Relaxed structures from a DFT study of these cases:
- bis(cyclopentadienyl)dimethylhafnium adsorbed on wurtzite CoO(0001) with 5.7 bridging OH per nm² (a model of cobalt's native oxide)
- the reaction O-H* + HfCp2Me2 → O-Hf(C5H5)2Me* + CH4 (HfCp2Me2 = bis(cyclopentadienyl)dimethylhafnium) on wurtzite CoO(0001) with 5.7 bridging OH per nm² (a model of cobalt's native oxide)
- the reaction HfCp2Me2 → Hf(C5H5)2Me* + Me* (HfCp2Me2 = bis(cyclopentadienyl)dimethylhafnium) on wurtzite CoO(0001) with 5.7 bridging OH per nm² (a model of cobalt's native oxide)
- the reaction O-H* + HfCp2Me2 → O-Hf(C5H5)Me2* + CpH (HfCp2Me2 = bis(cyclopentadienyl)dimethylhafnium) on wurtzite CoO(0001) with 5.7 bridging OH per nm² (a model of cobalt's native oxide)

They can include metastable forms and reference structures, such as a clean host or a free molecule. Learned potentials proposed many of the starting structures, and made any amorphous part.

A slab (Co48H16O56), relaxed in r2SCAN+rVV10 with the first 40 atoms held:
120
Lattice="12.7368 0 0 -6.3684 11.0304 0 0 0 30" pbc="T T F"
H 1.754 0.906 6.001
H 8.122 0.905 6.001
H 0.161 3.662 6
H 6.529 3.664 6.001
H -1.429 6.42 6.001
H 4.937 6.42 6.001
H -3.023 9.176 6.001
H 3.343 9.178 6.001
O 1.616 0.842 6.953
O 7.983 0.842 6.953
O 4.662 0.851 7.036
O 11.029 0.853 7.035
O 0.023 3.598 6.952
O 3.07 3.609 7.035
O 6.391 3.6 6.953
O 9.437 3.61 7.036
O -1.568 6.356 6.953
O 1.477 6.366 7.036
O 4.799 6.357 6.953
O 7.845 6.368 7.035
O -3.161 9.113 6.953
O -0.115 9.124 7.035
O 3.206 9.114 6.953
O 6.253 9.126 7.036
Co -0.131 1.685 7.573
Co 6.238 1.686 7.574
Co -1.722 4.443 7.574
Co 4.645 4.444 7.574
Co -3.314 7.199 7.574
Co 3.053 7.201 7.574
Co -4.906 9.958 7.574
Co 1.46 9.959 7.574
Co 3.228 1.888 7.74
Co 9.595 1.89 7.74
Co 1.635 4.645 7.739
Co 8.002 4.647 7.74
Co 0.044 7.403 7.741
Co 6.411 7.405 7.74
Co -1.55 10.16 7.74
Co 4.818 10.162 7.739
O 6.341 1.768 9.524
O -0.058 1.923 9.489
O 4.751 4.522 9.515
O -1.665 4.648 9.519
O 3.156 7.295 9.511
O -3.273 7.401 9.515
O 1.556 10.14 9.548
O -4.87 10.19 9.52
O 3.189 1.778 9.702
O 9.51 1.913 9.7
O 1.64 4.555 9.703
O 7.933 4.668 9.696
O 0.06 7.339 9.704
O 6.354 7.406 9.695
O -1.556 10.039 9.7
O 4.746 10.112 9.669
Co 6.35 3.627 10.139
Co 4.756 6.375 10.127
Co -1.659 6.501 10.128
Co 3.129 9.141 10.132
Co -3.29 9.246 10.144
Co 1.471 0.987 10.237
Co 11.144 0.968 10.239
Co -0.071 3.738 10.192
Co 4.773 0.852 10.326
Co 7.94 0.923 10.271
Co 3.219 3.619 10.383
Co 9.529 3.768 10.383
Co 1.637 6.394 10.388
Co 7.939 6.508 10.395
Co 0.053 9.173 10.403
Co 6.354 9.255 10.37
O 4.833 6.165 12.027
O -1.729 6.625 12.041
O 3.152 8.935 12.038
O 1.335 1.146 12.143
O 6.501 3.383 12.052
O -0.15 3.786 12.105
O -3.385 9.336 12.061
O 11.151 0.876 12.151
O 8.115 0.926 12.29
O 4.742 0.723 12.369
O 3.336 3.523 12.365
O 9.483 3.877 12.367
O 1.694 6.295 12.375
O 7.896 6.557 12.391
O 0.149 9.128 12.411
O 6.334 9.28 12.358
Co 6.373 1.564 12.49
Co 1.591 4.377 12.848
Co 4.988 4.422 12.831
Co -1.599 4.843 12.849
Co 3.355 7.188 12.837
Co -3.234 7.552 12.84
Co 4.609 10.095 12.796
Co -4.851 10.359 12.844
Co 9.687 1.97 12.87
Co 7.798 4.66 12.912
Co -0.001 7.194 12.874
Co 6.177 7.389 12.867
Co -1.644 9.857 12.869
Co 1.81 10.068 12.891
Co 3.045 1.676 12.962
Co -0.211 2.039 13.076
O 6.335 4.75 14.228
O -0.623 5.889 14.241
O 4.733 7.507 14.23
O -2.246 8.569 14.239
O 3.257 10.285 14.243
O 2.513 0.29 14.265
O 10.944 2.232 14.336
O 1.08 3.204 14.306
H 9.708 0.037 14.801
H -0.005 5.386 14.785
H 6.193 5.487 14.833
H -1.666 8.074 14.828
H 4.6 8.269 14.806
H -3.249 10.796 14.8
H 1.671 2.808 14.954
H 10.917 2.948 14.978

A slab (C11Co48H28HfO56), relaxed in r2SCAN+rVV10 with the first 40 atoms held:
144
Lattice="12.7368 0 0 -6.3684 11.0304 0 0 0 30" pbc="T T F"
H 1.754 0.906 6.001
H 8.122 0.905 6.001
H 0.161 3.662 6
H 6.529 3.664 6.001
H -1.429 6.42 6.001
H 4.937 6.42 6.001
H -3.023 9.176 6.001
H 3.343 9.178 6.001
O 1.616 0.842 6.953
O 7.983 0.842 6.953
O 4.662 0.851 7.036
O 11.029 0.853 7.035
O 0.023 3.598 6.952
O 3.07 3.609 7.035
O 6.391 3.6 6.953
O 9.437 3.61 7.036
O -1.568 6.356 6.953
O 1.477 6.366 7.036
O 4.799 6.357 6.953
O 7.845 6.368 7.035
O -3.161 9.113 6.953
O -0.115 9.124 7.035
O 3.206 9.114 6.953
O 6.253 9.126 7.036
Co -0.131 1.685 7.573
Co 6.238 1.686 7.574
Co -1.722 4.443 7.574
Co 4.645 4.444 7.574
Co -3.314 7.199 7.574
Co 3.053 7.201 7.574
Co -4.906 9.958 7.574
Co 1.46 9.959 7.574
Co 3.228 1.888 7.74
Co 9.595 1.89 7.74
Co 1.635 4.645 7.739
Co 8.002 4.647 7.74
Co 0.044 7.403 7.741
Co 6.411 7.405 7.74
Co -1.55 10.16 7.74
Co 4.818 10.162 7.739
O 6.347 1.768 9.519
O -0.081 1.912 9.5
O 4.763 4.527 9.515
O -1.687 4.651 9.517
O 3.161 7.31 9.506
O -3.273 7.394 9.515
O 1.561 10.124 9.537
O -4.859 10.16 9.511
O 3.214 1.791 9.694
O 9.529 1.914 9.713
O 1.653 4.561 9.699
O 7.946 4.661 9.704
O 0.062 7.328 9.704
O 6.359 7.419 9.696
O -1.549 10.036 9.699
O 4.764 10.181 9.69
Co 1.495 0.974 10.139
Co 6.359 3.625 10.145
Co -0.075 3.753 10.134
Co 4.76 6.386 10.116
Co -1.661 6.5 10.134
Co 3.157 9.163 10.117
Co 7.951 0.912 10.248
Co -3.274 9.235 10.151
Co 4.79 0.848 10.327
Co 11.134 1.005 10.371
Co 3.232 3.629 10.381
Co 9.531 3.759 10.421
Co 1.649 6.401 10.388
Co 7.939 6.505 10.397
Co 0.059 9.163 10.399
Co 6.347 9.268 10.381
O 1.393 1.041 12.046
O -0.148 3.837 12.047
O 4.832 6.169 12.012
O -1.722 6.62 12.046
O 3.207 8.942 12.011
O 6.503 3.377 12.06
O -3.37 9.305 12.066
O 8.08 0.861 12.232
O 11.132 1.023 12.332
O 4.739 0.701 12.367
O 3.321 3.517 12.366
O 9.503 3.861 12.415
O 1.713 6.302 12.378
O 7.894 6.555 12.391
O 0.148 9.11 12.4
O 6.305 9.298 12.368
Co 6.371 1.554 12.488
Co 1.597 4.401 12.844
Co 4.978 4.423 12.81
Co -1.598 4.842 12.847
Co 3.374 7.207 12.837
Co 4.597 10.156 12.837
Co 3.055 1.651 12.936
Co -0.053 2.05 12.854
Co 7.796 4.654 12.924
Co 0.007 7.193 12.879
Co 6.174 7.394 12.859
Co -3.231 7.529 12.863
Co -1.637 9.838 12.885
Co 1.819 10.033 12.879
Co -4.837 10.3 12.857
Co 9.534 1.978 13.067
O 1.016 3.077 14.176
O 6.296 4.799 14.204
O -0.602 5.879 14.229
O 4.745 7.495 14.237
O -2.244 8.554 14.25
O 3.224 10.265 14.228
O 2.481 0.3 14.257
H 9.574 0.1 14.698
H -0.012 5.395 14.818
H 6.141 5.562 14.775
H 4.612 8.255 14.816
O 9.51 1.872 14.927
H 1.467 2.646 14.909
H -1.692 8.073 14.876
H -3.307 10.848 14.856
H 9.542 4.849 15.025
H -0.401 2.822 16.133
C 9.398 4.666 16.081
H 7.241 4.121 16.212
H 1.426 10.798 16.207
H -0.474 1.12 16.599
C 8.189 4.269 16.708
H 3.968 10.169 16.732
Hf 9.671 2.259 16.802
C -0.812 2.128 16.871
H -1.292 4.948 16.894
C 8.361 0.092 17.067
C -2.328 4.704 17.059
C 3.334 10.791 17.343
H -0.364 2.373 17.84
C 7.912 0.978 18.073
H 6.925 1.411 18.141
C 8.459 4.105 18.086
C 9.828 4.351 18.302
C 10.078 0.419 18.541
H 7.741 3.813 18.836
H 11.049 0.371 19.008
C 8.971 1.155 19.001
H -2.386 4.275 19.244
H 8.944 1.772 19.885

A slab (C11Co48H28HfO56), relaxed in r2SCAN+rVV10 with the first 40 atoms held:
144
Lattice="12.7368 0 0 -6.3684 11.0304 0 0 0 30" pbc="T T F"
H 1.754 0.906 6.001
H 8.122 0.905 6.001
H 0.161 3.662 6
H 6.529 3.664 6.001
H -1.429 6.42 6.001
H 4.937 6.42 6.001
H -3.023 9.176 6.001
H 3.343 9.178 6.001
O 1.616 0.842 6.953
O 7.983 0.842 6.953
O 4.662 0.851 7.036
O 11.029 0.853 7.035
O 0.023 3.598 6.952
O 3.07 3.609 7.035
O 6.391 3.6 6.953
O 9.437 3.61 7.036
O -1.568 6.356 6.953
O 1.477 6.366 7.036
O 4.799 6.357 6.953
O 7.845 6.368 7.035
O -3.161 9.113 6.953
O -0.115 9.124 7.035
O 3.206 9.114 6.953
O 6.253 9.126 7.036
Co -0.131 1.685 7.573
Co 6.238 1.686 7.574
Co -1.722 4.443 7.574
Co 4.645 4.444 7.574
Co -3.314 7.199 7.574
Co 3.053 7.201 7.574
Co -4.906 9.958 7.574
Co 1.46 9.959 7.574
Co 3.228 1.888 7.74
Co 9.595 1.89 7.74
Co 1.635 4.645 7.739
Co 8.002 4.647 7.74
Co 0.044 7.403 7.741
Co 6.411 7.405 7.74
Co -1.55 10.16 7.74
Co 4.818 10.162 7.739
O 6.357 1.77 9.519
O -0.083 1.894 9.514
O 4.76 4.526 9.511
O -1.678 4.652 9.513
O 3.161 7.29 9.507
O -3.269 7.41 9.514
O 1.575 10.054 9.515
O -4.848 10.172 9.511
O 3.253 1.785 9.706
O 9.542 1.917 9.705
O 1.652 4.55 9.702
O 7.95 4.671 9.703
O 0.067 7.308 9.704
O 6.372 7.433 9.699
O -1.527 10.065 9.706
O 4.775 10.196 9.701
Co 7.959 0.864 10.148
Co 1.522 0.987 10.135
Co 6.366 3.618 10.136
Co -0.074 3.742 10.131
Co 4.775 6.384 10.096
Co -1.663 6.502 10.126
Co 3.184 9.14 10.113
Co -3.252 9.255 10.14
Co 4.84 0.868 10.407
Co 11.127 1.011 10.402
Co 3.238 3.625 10.385
Co 9.534 3.763 10.402
Co 1.65 6.385 10.398
Co 7.949 6.513 10.408
Co 0.059 9.143 10.395
Co 6.362 9.281 10.385
O 6.425 3.422 12.041
O -0.164 3.843 12.046
O 4.855 6.205 11.994
O -1.743 6.613 12.04
O 3.278 8.933 12.009
O 8.066 0.667 12.06
O 1.428 1.085 12.05
O -3.336 9.363 12.057
O 4.922 0.773 12.41
O 11.083 1.069 12.404
O 3.289 3.527 12.381
O 9.491 3.827 12.395
O 1.723 6.293 12.395
O 7.915 6.558 12.401
O 0.138 9.055 12.393
O 6.329 9.334 12.38
Co -0.043 2.07 12.848
Co 4.941 4.46 12.796
Co -1.635 4.833 12.825
Co 3.395 7.194 12.841
Co 6.199 7.414 12.843
Co -3.221 7.58 12.84
Co 1.814 9.937 12.848
Co 4.615 10.174 12.841
Co 3.176 1.624 12.859
Co 6.602 1.681 12.852
Co 9.37 1.915 12.91
Co 1.569 4.394 12.882
Co 7.753 4.622 12.927
Co -0.005 7.152 12.873
Co -1.594 9.903 12.882
Co -4.808 10.341 12.855
O 2.527 0.362 14.24
O 0.924 3.105 14.25
O 6.248 4.867 14.226
O -0.658 5.863 14.228
O -2.229 8.6 14.238
O 3.217 10.163 14.231
O 7.935 2.197 14.266
O 4.781 7.479 14.253
H 4.912 2.595 14.737
H 6.054 5.692 14.692
H 1.511 2.609 14.832
H -0.102 5.378 14.848
H -1.661 8.093 14.828
H 4.63 8.255 14.805
H 9.017 5.199 14.914
H 3.127 10.808 14.94
H -3.272 10.95 14.877
H 5.689 0.138 15.535
H 10.804 3.305 15.571
C 5.243 2.313 15.727
C 9.065 4.668 15.855
C 5.645 1.03 16.148
Hf 7.731 2.513 16.189
C 10.013 3.686 16.204
H 1.977 10.759 16.522
H 9.878 0.641 16.559
C 5.391 3.205 16.812
H 5.161 4.259 16.792
C 8.826 0.647 16.875
C 8.202 4.87 16.956
H 7.381 5.568 16.997
C 6.022 1.121 17.51
C 9.757 3.299 17.541
C 5.852 2.456 17.923
H 8.855 0.57 17.967
C 8.649 4.033 18.009
H 6.385 0.309 18.119
H 10.312 2.564 18.102
H 6.049 2.843 18.911
H 8.214 3.964 18.993

A slab (C7Co48H26HfO56), relaxed in r2SCAN+rVV10 with the first 40 atoms held:
138
Lattice="12.7368 0 0 -6.3684 11.0304 0 0 0 30" pbc="T T F"
H 1.754 0.906 6.001
H 8.122 0.905 6.001
H 0.161 3.662 6
H 6.529 3.664 6.001
H -1.429 6.42 6.001
H 4.937 6.42 6.001
H -3.023 9.176 6.001
H 3.343 9.178 6.001
O 1.616 0.842 6.953
O 7.983 0.842 6.953
O 4.662 0.851 7.036
O 11.029 0.853 7.035
O 0.023 3.598 6.952
O 3.07 3.609 7.035
O 6.391 3.6 6.953
O 9.437 3.61 7.036
O -1.568 6.356 6.953
O 1.477 6.366 7.036
O 4.799 6.357 6.953
O 7.845 6.368 7.035
O -3.161 9.113 6.953
O -0.115 9.124 7.035
O 3.206 9.114 6.953
O 6.253 9.126 7.036
Co -0.131 1.685 7.573
Co 6.238 1.686 7.574
Co -1.722 4.443 7.574
Co 4.645 4.444 7.574
Co -3.314 7.199 7.574
Co 3.053 7.201 7.574
Co -4.906 9.958 7.574
Co 1.46 9.959 7.574
Co 3.228 1.888 7.74
Co 9.595 1.89 7.74
Co 1.635 4.645 7.739
Co 8.002 4.647 7.74
Co 0.044 7.403 7.741
Co 6.411 7.405 7.74
Co -1.55 10.16 7.74
Co 4.818 10.162 7.739
O 6.342 1.774 9.519
O -0.068 1.89 9.511
O 4.758 4.542 9.513
O -1.678 4.633 9.502
O 3.142 7.29 9.522
O -3.283 7.417 9.521
O 1.617 10.08 9.496
O -4.838 10.157 9.526
O 3.251 1.797 9.707
O 9.558 1.914 9.699
O 1.657 4.578 9.707
O 7.939 4.681 9.702
O 0.067 7.317 9.689
O 6.353 7.43 9.706
O -1.558 10.072 9.706
O 4.788 10.19 9.703
Co 7.959 0.887 10.136
Co 1.53 0.979 10.139
Co 6.356 3.623 10.142
Co -0.061 3.741 10.114
Co 4.754 6.389 10.135
Co -1.658 6.495 10.063
Co 3.196 9.14 10.132
Co -3.257 9.247 10.198
Co 0.076 9.173 10.317
Co 4.831 0.873 10.414
Co 11.141 1.006 10.398
Co 3.236 3.639 10.385
Co 9.522 3.76 10.379
Co 1.627 6.406 10.44
Co 7.93 6.519 10.413
Co 6.365 9.274 10.404
O 8.048 0.691 12.037
O 6.425 3.419 12.042
O -0.141 3.843 12.025
O 4.827 6.195 12.039
O -1.715 6.514 11.964
O 3.305 8.944 12.033
O 1.437 1.068 12.056
O -3.303 9.319 12.149
O 0.203 9.121 12.269
O 4.893 0.767 12.426
O 11.106 1.071 12.396
O 3.283 3.544 12.383
O 9.454 3.8 12.367
O 7.908 6.582 12.42
O 6.344 9.331 12.408
O 1.628 6.343 12.454
Co -0.021 2.08 12.847
Co 4.946 4.444 12.841
Co -1.66 4.774 12.77
Co -3.148 7.499 12.792
Co 1.838 9.977 12.833
Co 3.171 1.649 12.878
Co 6.571 1.682 12.868
Co 9.383 1.902 12.884
Co 1.57 4.429 12.865
Co 7.752 4.653 12.912
Co 3.346 7.198 12.86
Co -0.1 7.279 12.937
Co 6.178 7.412 12.889
Co -1.529 9.877 12.861
Co 4.629 10.181 12.875
Co -4.789 10.334 12.878
O -1.653 8.239 14.041
O 0.895 3.172 14.247
O 2.484 0.418 14.265
O 7.957 1.984 14.269
O 6.292 4.733 14.253
O -0.79 5.731 14.314
O 4.742 7.495 14.259
O 3.196 10.271 14.251
H 9.511 4.924 14.809
H -0.16 5.15 14.765
H 3.055 11.026 14.834
H 1.462 2.718 14.88
H 7.848 2.728 14.873
H 6.155 5.471 14.856
H 4.601 8.242 14.852
H 2.991 0.073 15.005
C 9.386 5.611 15.659
H 8.344 5.943 15.673
Hf -1.723 7.196 15.754
H -4.2 9.161 15.792
H -1.757 10.341 15.945
H 1.068 6.607 16.052
C -3.407 8.922 16.488
H 9.522 4.989 16.558
C -2.143 9.555 16.58
C 0.208 6.491 16.728
H 0.092 5.404 16.874
C -3.454 7.915 17.481
C -1.404 8.917 17.592
H 0.509 6.9 17.694
H 8.45 7.258 17.674
H -0.39 9.148 17.875
C -2.217 7.899 18.151
H -1.924 7.218 18.935

A slab (C7Co48H26HfO56), relaxed in r2SCAN+rVV10 with the first 40 atoms held:
138
Lattice="12.7368 0 0 -6.3684 11.0304 0 0 0 30" pbc="T T F"
H 1.754 0.906 6.001
H 8.122 0.905 6.001
H 0.161 3.662 6
H 6.529 3.664 6.001
H -1.429 6.42 6.001
H 4.937 6.42 6.001
H -3.023 9.176 6.001
H 3.343 9.178 6.001
O 1.616 0.842 6.953
O 7.983 0.842 6.953
O 4.662 0.851 7.036
O 11.029 0.853 7.035
O 0.023 3.598 6.952
O 3.07 3.609 7.035
O 6.391 3.6 6.953
O 9.437 3.61 7.036
O -1.568 6.356 6.953
O 1.477 6.366 7.036
O 4.799 6.357 6.953
O 7.845 6.368 7.035
O -3.161 9.113 6.953
O -0.115 9.124 7.035
O 3.206 9.114 6.953
O 6.253 9.126 7.036
Co -0.131 1.685 7.573
Co 6.238 1.686 7.574
Co -1.722 4.443 7.574
Co 4.645 4.444 7.574
Co -3.314 7.199 7.574
Co 3.053 7.201 7.574
Co -4.906 9.958 7.574
Co 1.46 9.959 7.574
Co 3.228 1.888 7.74
Co 9.595 1.89 7.74
Co 1.635 4.645 7.739
Co 8.002 4.647 7.74
Co 0.044 7.403 7.741
Co 6.411 7.405 7.74
Co -1.55 10.16 7.74
Co 4.818 10.162 7.739
O 6.346 1.769 9.519
O -0.066 1.884 9.511
O 4.76 4.535 9.513
O -1.676 4.628 9.502
O 3.144 7.284 9.522
O -3.281 7.412 9.521
O 1.617 10.071 9.496
O -4.837 10.152 9.526
O 3.25 1.793 9.707
O 9.559 1.91 9.7
O 1.657 4.573 9.707
O 7.942 4.678 9.702
O 0.068 7.312 9.689
O 6.353 7.426 9.706
O -1.554 10.069 9.706
O 4.79 10.187 9.704
Co 7.961 0.878 10.134
Co 1.532 0.972 10.142
Co 6.359 3.619 10.14
Co -0.06 3.735 10.115
Co 4.755 6.382 10.135
Co -1.657 6.49 10.065
Co 3.199 9.133 10.131
Co -3.254 9.242 10.195
Co 0.076 9.166 10.319
Co 4.832 0.871 10.412
Co 11.142 1.003 10.399
Co 3.237 3.635 10.386
Co 9.525 3.756 10.381
Co 1.628 6.401 10.44
Co 7.931 6.516 10.413
Co 6.366 9.27 10.405
O 8.051 0.685 12.035
O 6.429 3.416 12.04
O -0.142 3.838 12.026
O 4.827 6.188 12.039
O -1.716 6.514 11.965
O 3.308 8.939 12.031
O 1.437 1.062 12.058
O -3.302 9.315 12.144
O 0.204 9.116 12.272
O 4.894 0.764 12.422
O 11.106 1.066 12.396
O 3.282 3.54 12.382
O 9.456 3.798 12.369
O 7.909 6.577 12.418
O 6.345 9.324 12.408
O 1.631 6.34 12.452
Co -0.023 2.075 12.849
Co 4.948 4.435 12.839
Co -1.659 4.775 12.771
Co -3.149 7.497 12.795
Co 1.841 9.97 12.831
Co 3.17 1.643 12.877
Co 6.573 1.676 12.864
Co 9.383 1.897 12.882
Co 1.57 4.424 12.862
Co 7.754 4.647 12.914
Co 3.349 7.192 12.86
Co -0.098 7.274 12.939
Co 6.179 7.403 12.889
Co -1.531 9.875 12.858
Co 4.631 10.175 12.873
Co -4.789 10.327 12.879
O -1.655 8.241 14.041
O 0.897 3.167 14.246
O 3.198 10.263 14.25
O 2.491 0.405 14.263
O 7.956 1.982 14.266
O 6.294 4.726 14.251
O -0.786 5.735 14.312
O 4.742 7.488 14.26
H 9.511 4.944 14.809
H -0.152 5.159 14.763
H 3.058 11.01 14.841
H 1.461 2.715 14.883
H 7.845 2.724 14.871
H 6.161 5.455 14.866
H 4.602 8.235 14.853
H 3 0.059 15.001
C 9.394 5.632 15.661
H 8.357 5.979 15.674
Hf -1.705 7.207 15.757
H -4.186 9.167 15.831
H 1.091 6.625 16.016
H -1.746 10.356 15.952
C -3.383 8.929 16.515
H 9.52 5.006 16.56
C -2.12 9.566 16.59
C 0.242 6.504 16.705
H 0.137 5.417 16.858
C -3.413 7.92 17.507
C -1.365 8.929 17.591
H 0.555 6.917 17.665
H 8.498 7.259 17.709
H -0.348 9.164 17.861
C -2.165 7.908 18.159
H -1.86 7.225 18.937

A slab (C12Co48H32HfO56), relaxed in r2SCAN+rVV10 with the first 40 atoms held:
149
Lattice="12.7368 0 0 -6.3684 11.0304 0 0 0 30" pbc="T T F"
H 1.754 0.906 6
H 8.122 0.905 6.001
H 0.161 3.662 6
H 6.529 3.664 6.001
H -1.429 6.42 6.001
H 4.937 6.42 6
H -3.023 9.176 6.001
H 3.343 9.178 6.001
O 1.616 0.842 6.953
O 7.983 0.842 6.953
O 4.662 0.851 7.036
O 11.029 0.853 7.035
O 0.023 3.598 6.952
O 3.07 3.609 7.035
O 6.391 3.6 6.953
O 9.437 3.61 7.036
O -1.568 6.356 6.953
O 1.477 6.366 7.036
O 4.799 6.357 6.953
O 7.845 6.368 7.035
O -3.161 9.113 6.953
O -0.115 9.124 7.035
O 3.206 9.114 6.953
O 6.253 9.126 7.036
Co -0.131 1.685 7.573
Co 6.238 1.686 7.574
Co -1.722 4.443 7.574
Co 4.645 4.444 7.574
Co -3.314 7.199 7.574
Co 3.053 7.201 7.574
Co -4.906 9.958 7.574
Co 1.46 9.959 7.574
Co 3.228 1.888 7.74
Co 9.595 1.89 7.74
Co 1.635 4.645 7.739
Co 8.002 4.647 7.74
Co 0.044 7.403 7.741
Co 6.411 7.405 7.739
Co -1.55 10.16 7.74
Co 4.818 10.162 7.739
O 6.359 1.754 9.534
O -0.014 1.956 9.474
O -1.71 4.6 9.528
O 4.778 4.556 9.518
O -3.272 7.396 9.509
O 3.138 7.365 9.53
O 1.555 10.091 9.544
O -4.878 10.181 9.506
O 3.257 1.816 9.694
O 9.472 1.872 9.709
O 1.679 4.582 9.703
O 7.965 4.641 9.714
O 0.028 7.259 9.688
O 6.35 7.42 9.695
O -1.585 10.058 9.68
O 4.742 10.15 9.684
Co 1.542 0.995 10.125
Co 6.361 3.601 10.138
Co -0.053 3.783 10.132
Co 4.73 6.416 10.12
Co -1.691 6.455 10.141
Co -3.293 9.243 10.131
Co 11.16 1.013 10.198
Co 3.132 9.187 10.245
Co 7.912 0.856 10.318
Co 0.014 9.123 10.306
Co 4.819 0.859 10.377
Co 3.253 3.646 10.389
Co 9.524 3.701 10.439
Co 1.643 6.414 10.404
Co 7.937 6.5 10.368
Co 6.34 9.272 10.372
O 1.487 1.101 12.031
O -0.11 3.942 12.039
O 4.767 6.272 12.033
O -3.421 9.308 12.041
O 11.297 1.152 12.115
O 6.463 3.41 12.057
O -1.823 6.522 12.054
O 3.236 9.173 12.182
O 7.964 0.741 12.293
O -0.005 8.996 12.251
O 4.835 0.715 12.355
O 3.32 3.549 12.385
O 1.725 6.378 12.405
O 7.868 6.553 12.36
O 6.301 9.341 12.361
O 9.481 3.675 12.481
Co 4.967 4.495 12.741
Co 0.05 2.153 12.786
Co 7.812 4.641 12.808
Co -0.071 7.125 12.847
Co 6.174 7.442 12.838
Co -3.267 7.542 12.845
Co -1.669 9.846 12.824
Co 4.674 10.347 12.831
Co -4.845 10.354 12.832
Co 3.177 1.639 12.897
Co 9.57 1.725 12.876
Co 1.624 4.478 12.88
Co -1.656 4.765 12.877
Co 3.354 7.356 12.902
Co 6.42 1.67 12.96
Co 1.591 9.903 13.026
O 2.503 0.324 14.242
O 10.119 0.375 14.24
O 0.99 3.16 14.219
O 6.334 4.848 14.186
O -0.691 5.853 14.243
O -2.3 8.586 14.23
O 4.8 7.538 14.279
H 6.342 3.332 14.699
H 3.043 10.924 14.691
H 1.552 2.668 14.827
H 6.159 5.601 14.764
H -1.717 8.103 14.826
H -3.312 10.811 14.814
O 6.281 2.34 14.859
H -0.105 5.394 14.855
H 1.857 8.098 14.869
H 4.772 8.252 14.924
C 1.534 9.153 14.913
H 0.507 9.125 15.294
H -1.094 10.71 15.405
H 2.149 9.591 15.712
H 8.428 4.382 15.81
H 9.363 1.862 15.851
C 5.209 0.048 16.419
H 3.382 1.312 16.376
C 8.877 2.378 16.67
C 8.395 3.707 16.654
H 4.02 3.753 16.743
H 5.389 4.867 16.761
C 4.217 0.91 16.93
Hf 6.372 2.209 16.887
C 4.989 3.954 17.214
H 0.655 10.204 17.362
C -0.216 10.834 17.445
C 8.612 1.836 17.947
C 7.837 3.988 17.92
H 7.383 4.918 18.222
H 8.864 0.838 18.274
C 4.533 1.187 18.282
H 4.79 4.187 18.265
C 5.721 0.5 18.603
C 7.963 2.83 18.721
H 3.968 1.827 18.941
H 6.222 0.507 19.558
H 7.629 2.728 19.742
